Relaxed structures: monolayer TiS3 on AuAl2(111)

The learned potential PET-MAD placed the sheet on the contact. DFT then relaxed the sheet and the contact's outer planes.

The sheet on a slab of the contact (Al60Au30S54Ti18), relaxed in r2SCAN+rVV10:
162
Lattice="10.2032 5.006 0 -10.2032 10.012 0 0 0 30.7354" pbc="T T F"
Al 0.68 2.336 7.07
Al -3.401 3.337 7.07
Al 7.822 4.338 7.07
Al 3.741 5.34 7.07
Al -0.34 6.341 7.07
Al -4.421 7.342 7.07
Al -8.503 8.343 7.07
Al 2.721 9.345 7.07
Al -1.36 10.346 7.07
Al -5.442 11.347 7.07
Au 0 0 7.798
Au 3.061 3.004 7.798
Au -1.02 4.005 7.798
Au -5.102 5.006 7.798
Au 6.122 6.007 7.798
Au 2.041 7.008 7.798
Au -2.041 8.01 7.798
Au -6.122 9.011 7.798
Au 1.02 11.013 7.798
Au -3.061 12.014 7.798
Al -1.7 1.669 8.651
Al 5.442 3.671 8.651
Al 1.36 4.672 8.651
Al -2.721 5.673 8.651
Al -6.802 6.675 8.651
Al 4.421 7.676 8.651
Al 0.34 8.677 8.651
Al -3.741 9.678 8.651
Al -7.822 10.679 8.651
Al -0.68 12.682 8.651
Al 0 0 10.378
Al 3.061 3.004 10.378
Al -1.02 4.005 10.378
Al -5.102 5.006 10.378
Al 6.122 6.007 10.378
Al 2.041 7.008 10.378
Al -2.041 8.01 10.378
Al -6.122 9.011 10.378
Al 1.02 11.013 10.378
Al -3.061 12.014 10.378
Au -1.701 1.669 11.298
Au 5.442 3.671 11.298
Au 1.36 4.672 11.298
Au -2.721 5.673 11.298
Au -6.802 6.675 11.298
Au 4.421 7.676 11.298
Au 0.34 8.677 11.298
Au -3.741 9.678 11.298
Au -7.822 10.679 11.298
Au -0.68 12.682 11.298
Al 0.68 2.336 12.071
Al -3.401 3.337 12.071
Al 7.822 4.338 12.071
Al 3.741 5.34 12.071
Al -0.34 6.341 12.071
Al -4.421 7.342 12.071
Al -8.503 8.343 12.071
Al 2.721 9.345 12.071
Al -1.36 10.346 12.071
Al -5.442 11.347 12.071
Al -1.668 1.654 13.929
Al 5.429 3.644 13.932
Al 1.384 4.686 13.945
Al -2.725 5.762 13.921
Al -6.817 6.697 13.936
Al 4.421 7.72 13.925
Al 0.364 8.718 13.94
Al -3.823 9.703 13.905
Al -7.843 10.666 13.906
Al -0.717 12.669 13.88
Au -3.368 3.398 14.592
Au 7.77 4.329 14.649
Au 3.749 5.353 14.633
Au -1.458 10.35 14.603
Au 1.63 13.345 14.618
Au 0.673 2.348 14.689
Au -0.333 6.412 14.681
Au -4.516 7.414 14.722
Au 2.684 9.362 14.727
Au -5.539 11.371 14.666
Al -1.018 4.067 15.412
Al -5.136 5.043 15.411
Al 10.134 4.983 15.402
Al 6.107 6.08 15.362
Al -2.122 8.066 15.407
Al 0.916 11.064 15.426
Al -3.161 12.005 15.445
Al 2.063 6.994 15.604
Al -6.305 9.08 15.634
Al 2.971 3.02 15.658
S -4.243 4.542 17.538
S -0.026 11.469 17.536
S 6.28 6.441 17.714
S -0.369 14.562 17.726
S -0.64 4.467 17.788
S 2.757 6.672 17.836
S -3.645 11.543 17.789
S 2.988 1.861 17.922
S 2.923 4.046 17.905
S -7.06 9.31 17.86
S -0.477 1.587 18.041
S 6.35 4.4 18.038
S -0.474 6.505 18.043
S -3.811 9.504 17.989
S 2.832 9.478 17.994
S 3.101 11.544 17.977
S -3.699 6.438 18.133
S -0.566 9.552 18.122
Ti 1.297 5.392 19.341
Ti 4.522 5.456 19.32
Ti -8.833 10.54 19.327
Ti -5.584 10.595 19.36
Ti 8.037 5.494 19.462
Ti 1.302 10.545 19.474
Ti 4.611 10.482 19.488
Ti -2.014 5.426 19.636
Ti -2.254 10.563 19.605
S -2.202 2.989 20.28
S 1.238 2.977 20.296
S 4.667 3.003 20.295
S 4.631 7.995 20.283
S -2.096 13.011 20.276
S 1.281 13.022 20.29
S -5.519 7.977 20.361
S -2.147 8.002 20.386
S 1.229 8.033 20.356
S -0.41 0.47 21.125
S 2.936 5.488 21.144
S 6.302 5.522 21.129
S -3.844 5.456 21.249
S -7.234 10.508 21.152
S -3.926 10.498 21.241
S -0.443 10.553 21.24
S -0.348 5.504 21.255
S 2.956 10.515 21.256
Ti -0.453 2.98 22.07
Ti 2.952 2.992 22.064
Ti -7.235 8.001 22.098
Ti 2.941 8.009 22.088
Ti 6.321 7.99 22.094
Ti -3.845 13.02 22.065
Ti -0.416 13.023 22.091
Ti -3.86 7.974 22.158
Ti -0.429 8.037 22.153
S 4.65 4.029 23.549
S 8.052 4.041 23.55
S 1.255 1.958 23.553
S -2.152 3.988 23.57
S 1.243 3.994 23.568
S -2.12 6.986 23.646
S 1.279 6.996 23.62
S 4.639 6.965 23.584
S 8.052 6.957 23.555
S -8.941 9.043 23.589
S -5.568 9.016 23.625
S -2.166 9.024 23.647
S 1.27 9.032 23.644
S 4.651 9.002 23.597
S -5.539 12.005 23.566
S -2.145 12.016 23.566
S 1.255 12.012 23.599
S -5.559 6.98 23.651

The sheet on a slab of the contact (Al80Au40S54Ti18), relaxed in r2SCAN+rVV10:
192
Lattice="10.2032 5.006 0 -10.2032 10.012 0 0 0 34.2418" pbc="T T F"
Al -1.7 1.669 6.941
Al 5.442 3.671 6.941
Al 1.36 4.672 6.941
Al -2.721 5.673 6.941
Al -6.802 6.675 6.941
Al 4.421 7.676 6.941
Al 0.34 8.677 6.941
Al -3.741 9.678 6.941
Al -7.822 10.679 6.941
Al -0.68 12.682 6.941
Au 0.68 2.336 7.701
Au -3.401 3.337 7.701
Au 7.822 4.338 7.701
Au 3.741 5.34 7.701
Au -0.34 6.341 7.701
Au -4.421 7.342 7.701
Au -8.503 8.343 7.701
Au 2.721 9.345 7.701
Au -1.36 10.346 7.701
Au -5.442 11.347 7.701
Al 0 0 8.606
Al 3.061 3.004 8.606
Al -1.02 4.005 8.606
Al -5.102 5.006 8.606
Al 6.122 6.007 8.606
Al 2.041 7.008 8.606
Al -2.041 8.01 8.606
Al -6.122 9.011 8.606
Al 1.02 11.013 8.606
Al -3.061 12.014 8.606
Al 0.68 2.336 10.292
Al -3.401 3.337 10.292
Al 7.822 4.338 10.292
Al 3.741 5.34 10.292
Al -0.34 6.341 10.292
Al -4.421 7.342 10.292
Al -8.503 8.343 10.292
Al 2.721 9.345 10.292
Al -1.36 10.346 10.292
Al -5.442 11.347 10.292
Au 0 0 11.235
Au 3.061 3.004 11.235
Au -1.02 4.005 11.235
Au -5.102 5.006 11.235
Au 6.122 6.007 11.235
Au 2.041 7.008 11.235
Au -2.041 8.01 11.235
Au -6.122 9.011 11.235
Au 1.02 11.013 11.235
Au -3.061 12.014 11.235
Al -1.7 1.669 12.081
Al 5.442 3.671 12.081
Al 1.36 4.672 12.081
Al -2.721 5.673 12.081
Al -6.802 6.675 12.081
Al 4.421 7.676 12.081
Al 0.34 8.677 12.081
Al -3.741 9.678 12.081
Al -7.822 10.679 12.081
Al -0.68 12.682 12.081
Al 0 0 13.822
Al 3.061 3.004 13.822
Al -1.02 4.005 13.822
Al -5.102 5.006 13.822
Al 6.122 6.007 13.822
Al 2.041 7.008 13.822
Al -2.041 8.01 13.822
Al -6.122 9.011 13.822
Al 1.02 11.013 13.822
Al -3.061 12.014 13.822
Au -1.701 1.669 14.709
Au 5.442 3.671 14.709
Au 1.36 4.672 14.709
Au -2.721 5.673 14.709
Au -6.802 6.675 14.709
Au 4.421 7.676 14.709
Au 0.34 8.677 14.709
Au -3.741 9.678 14.709
Au -7.822 10.679 14.709
Au -0.68 12.682 14.709
Al 0.68 2.336 15.541
Al -3.401 3.337 15.541
Al 7.822 4.338 15.541
Al 3.741 5.34 15.541
Al -0.34 6.341 15.541
Al -4.421 7.342 15.541
Al -8.503 8.343 15.541
Al 2.721 9.345 15.541
Al -1.36 10.346 15.541
Al -5.442 11.347 15.541
Al 5.448 3.618 17.347
Al -3.806 9.678 17.329
Al -7.839 10.649 17.323
Al -0.703 12.657 17.315
Al 1.385 4.64 17.373
Al -2.711 5.706 17.351
Al 8.543 6.623 17.367
Al 4.438 7.692 17.369
Al 0.355 8.705 17.36
Al 3.393 11.675 17.356
Au -3.359 3.355 18.069
Au 7.771 4.298 18.129
Au 3.756 5.322 18.09
Au -0.332 6.374 18.127
Au -1.459 10.341 18.082
Au -5.528 11.347 18.13
Au 1.637 13.332 18.089
Au 0.671 2.311 18.169
Au -4.489 7.361 18.162
Au 2.686 9.353 18.172
Al -1.012 4.043 18.943
Al 6.108 6.045 18.889
Al -2.111 8.037 18.863
Al 5.072 10.02 18.918
Al 0.917 11.055 18.933
Al -0.074 14.967 18.934
Al 2.045 6.997 18.951
Al -6.243 9.042 18.991
Al -3.171 11.988 18.98
Al 2.995 3.003 19.069
S -4.308 4.515 21.097
S -0.035 11.468 21.067
S 6.254 6.418 21.278
S 2.75 6.501 21.327
S -7.127 9.466 21.311
S -0.44 14.56 21.301
S -0.667 4.47 21.367
S -3.7 11.518 21.364
S 2.893 1.503 21.467
S 2.888 4.438 21.465
S 3.09 11.488 21.54
S -0.532 1.572 21.649
S 6.268 4.387 21.636
S -0.536 6.502 21.632
S -3.862 9.483 21.568
S 2.752 9.467 21.624
S -3.767 6.403 21.71
S -0.614 9.576 21.679
Ti 1.2 5.448 23.015
Ti 4.568 5.499 23.013
Ti 7.977 5.473 23.021
Ti -9.008 10.484 23.025
Ti -5.605 10.529 23.003
Ti 4.58 10.446 23.082
Ti 1.221 10.554 23.064
Ti -2.083 5.409 23.202
Ti -2.304 10.548 23.175
S -2.253 2.976 23.874
S 1.195 2.981 23.882
S 4.593 2.976 23.875
S -5.59 7.979 23.92
S 1.185 7.995 23.926
S 4.594 7.973 23.88
S -2.159 12.991 23.863
S 1.21 13.015 23.871
S -2.202 7.987 23.956
S -3.898 5.445 24.84
S 2.889 5.492 24.772
S 6.281 5.495 24.766
S 9.693 5.472 24.765
S -7.302 10.478 24.762
S -3.963 10.477 24.841
S -0.5 10.529 24.828
S 2.897 10.503 24.834
S -0.437 5.492 24.866
Ti -0.507 2.975 25.669
Ti 2.896 2.975 25.663
Ti -7.299 7.992 25.689
Ti -3.913 7.968 25.731
Ti -0.495 8.01 25.734
Ti 2.89 7.985 25.689
Ti 6.281 7.977 25.7
Ti -3.906 12.992 25.657
Ti -0.488 13.002 25.688
S 4.594 4.005 27.147
S 1.2 1.946 27.152
S -2.204 3.982 27.18
S 1.19 3.982 27.172
S 7.986 4.008 27.157
S -5.614 6.964 27.217
S -2.187 6.972 27.229
S 1.217 6.979 27.214
S 4.593 6.953 27.189
S 8.006 6.952 27.168
S -9.008 9.023 27.181
S -5.624 9.001 27.209
S -2.221 9.008 27.23
S 1.208 9.016 27.217
S 4.592 8.99 27.194
S -5.596 11.981 27.164
S -2.204 11.985 27.163
S 1.199 11.992 27.187
